Relaxed structures: Pnma Sb2S3(100) on Fm-3m KBr(110)

2 cells of Sb2S3(100) on 3 of KBr(110), with [010] along [1-1-2]; the film is strained by +4.4% and +1.0% in the plane and −1.9% along its normal. The learned potential PET-MAD placed the film on the substrate, for up to three pairs of terminations. DFT then relaxed up to 6 Å on each side of the interface, with the rest of the substrate held and the rest of the film rigid, and the same atoms of each slab alone.

The interface (24 Br, 24 K, 48 S and 32 Sb atoms), relaxed in r2SCAN+rVV10:
128
Lattice="4.6282 6.5452 0 -9.2563 6.5452 0 0 0 53.76" pbc="T T F"
K -2.32 3.267 7.031
K 2.308 3.267 7.031
Br -6.93 6.542 6.968
Br -2.302 6.542 6.968
Br 2.326 6.542 6.968
K -2.32 9.812 7.031
Br -4.631 3.275 9.239
Br -0.002 3.275 9.239
K -9.251 6.546 9.203
K -4.623 6.546 9.203
K 0.005 6.546 9.203
Br -4.631 9.82 9.239
K -2.314 3.273 11.565
K 2.314 3.273 11.565
Br -6.942 6.545 11.565
Br -2.314 6.545 11.565
Br 2.314 6.545 11.565
K -2.314 9.818 11.565
K 0 0 13.879
Br -4.628 3.273 13.879
Br 0 3.273 13.879
K -4.628 6.545 13.879
K 0 6.545 13.879
Br -4.628 9.818 13.879
K -2.314 3.273 16.193
K 2.314 3.273 16.193
Br -6.942 6.545 16.193
Br -2.314 6.545 16.193
Br 2.314 6.545 16.193
K -2.314 9.818 16.193
K 0 0 18.507
Br -4.628 3.273 18.507
Br 0 3.273 18.507
K -4.628 6.545 18.507
K 0 6.545 18.507
Br -4.628 9.818 18.507
K -2.404 3.294 20.833
K -6.835 9.787 20.781
Br -6.879 6.526 20.857
Br 2.285 6.512 20.852
Br -2.318 6.579 20.868
K -2.399 9.83 20.882
Br 0.082 2.966 22.762
Br -4.764 3.458 23.034
K -4.61 12.91 22.984
K -0.021 6.845 23.116
K -4.514 6.574 23.248
Br -4.792 9.794 23.402
S -2.079 1.916 25.223
S 0.239 4.92 25.587
Sb 0.306 2.462 25.763
S -3.179 5.24 26.178
Sb 2.753 5.415 26.158
S -0.774 8.081 26.297
S -8.414 6.026 27.143
S -6.104 9.679 27.105
Sb 1.388 8.8 27.366
Sb -1.322 6.042 27.6
Sb -5.029 6.344 27.644
Sb -3.157 10.147 27.925
S -0.211 2.756 28.241
S 2.025 6.425 28.271
S -5.576 4.309 28.962
S -3.241 7.296 29.013
Sb 0.205 0.526 29.323
Sb -6.711 9.996 29.489
S -6.564 7.548 29.882
S -4.28 10.527 30.079
S -3.265 2.506 31.013
S -0.951 5.778 31.013
Sb -3.486 5.161 31.642
Sb -1.171 8.434 31.642
S 0.145 2.526 31.938
S 2.459 5.798 31.938
S -6.098 4.5 32.702
S -3.784 7.773 32.702
Sb -2.005 1.587 32.992
Sb 0.309 4.86 32.992
Sb -6.828 7.508 33.605
Sb -4.514 10.78 33.605
S -2.715 4.579 33.899
S -0.401 7.852 33.899
S -8.963 6.565 34.666
S -6.649 9.838 34.666
Sb -5.342 3.903 34.96
Sb -3.027 7.176 34.96
S -5.555 6.574 35.573
S -3.241 9.847 35.573
S -2.095 1.684 36.616
S 0.219 4.956 36.616
Sb 0.428 2.291 37.249
Sb 2.743 5.564 37.249
S -3.201 4.936 37.546
S -0.886 8.209 37.546
S -8.517 6.227 38.3
S -6.203 9.499 38.3
Sb -3.366 2.599 38.591
Sb -1.052 5.872 38.591
Sb -5.479 6.504 39.208
Sb -3.165 9.777 39.208
S -0.336 2.877 39.505
S 1.978 6.15 39.505
S -5.656 4.174 40.27
S -3.342 7.446 40.27
Sb -0.042 0.247 40.554
Sb 2.272 3.519 40.554
S -6.751 7.422 41.183
S -4.437 10.694 41.183
S -3.222 2.454 42.218
S -0.908 5.727 42.218
Sb -3.484 5.094 42.849
Sb -1.17 8.367 42.849
S 0.182 2.509 43.231
S 2.496 5.781 43.231
S -6.05 4.452 43.86
S -3.736 7.725 43.86
Sb -2.024 1.609 44.236
Sb 0.29 4.881 44.236
Sb -6.967 7.559 44.874
Sb -4.653 10.832 44.874
S -2.673 4.525 45.088
S -0.359 7.798 45.088
S -9.001 6.541 46.016
S -6.687 9.814 46.016
Sb -5.376 3.955 46.137
Sb -3.062 7.228 46.137
S -5.539 6.544 46.771
S -3.225 9.816 46.771

The strained slab of Pnma Sb2S3(100) alone (48 S and 32 Sb atoms), relaxed in r2SCAN+rVV10:
80
Lattice="4.6282 6.5452 0 -9.2563 6.5452 0 0 0 34.56" pbc="T T F"
S -2.059 1.864 6.522
S 0.208 4.788 6.662
Sb 0.311 2.369 7.195
S -3.228 5.161 7.426
Sb 2.632 5.427 7.355
S -0.792 8.072 7.521
S -6.138 9.683 8.369
S -8.412 6.011 8.462
Sb 1.327 8.789 8.624
Sb -1.332 6 8.772
Sb -5.009 6.304 8.88
Sb -3.15 10.144 9.216
S 1.953 6.386 9.492
S -0.217 2.724 9.577
S -5.58 4.292 10.244
S -3.199 7.229 10.246
Sb 0.25 0.465 10.648
Sb -6.707 9.989 10.76
S -6.552 7.542 11.187
S -4.272 10.478 11.374
S -3.269 2.52 12.294
S -0.955 5.793 12.294
Sb -3.49 5.176 12.924
Sb -1.176 8.448 12.924
S 0.141 2.54 13.22
S 2.455 5.813 13.22
S -6.103 4.515 13.983
S -3.789 7.787 13.983
Sb -2.009 1.602 14.274
Sb 0.305 4.874 14.274
Sb -6.832 7.522 14.887
Sb -4.518 10.795 14.887
S -2.719 4.594 15.18
S -0.405 7.867 15.18
S -8.967 6.58 15.947
S -6.653 9.853 15.947
Sb -5.346 3.918 16.242
Sb -3.032 7.191 16.242
S -5.559 6.589 16.854
S -3.245 9.861 16.854
S -2.099 1.698 17.897
S 0.215 4.971 17.897
Sb 0.424 2.306 18.53
Sb 2.739 5.578 18.53
S -3.205 4.951 18.828
S -0.891 8.224 18.828
S -8.521 6.241 19.581
S -6.207 9.514 19.581
Sb -3.37 2.614 19.872
Sb -1.056 5.886 19.872
Sb -5.483 6.519 20.49
Sb -3.169 9.791 20.49
S -0.34 2.892 20.787
S 1.974 6.164 20.787
S -5.66 4.188 21.552
S -3.346 7.461 21.552
Sb -0.046 0.261 21.836
Sb 2.268 3.534 21.836
S -6.755 7.436 22.464
S -4.441 10.709 22.464
S -3.226 2.469 23.499
S -0.912 5.742 23.499
Sb -3.489 5.109 24.131
Sb -1.174 8.382 24.131
S 0.178 2.523 24.513
S 2.492 5.796 24.513
S -6.054 4.467 25.141
S -3.74 7.739 25.141
Sb -2.028 1.623 25.518
Sb 0.286 4.896 25.518
Sb -6.971 7.574 26.156
Sb -4.657 10.847 26.156
S -2.677 4.54 26.37
S -0.363 7.812 26.37
S -9.005 6.556 27.297
S -6.691 9.828 27.297
Sb -5.38 3.97 27.419
Sb -3.066 7.243 27.419
S -5.543 6.558 28.052
S -3.229 9.831 28.052
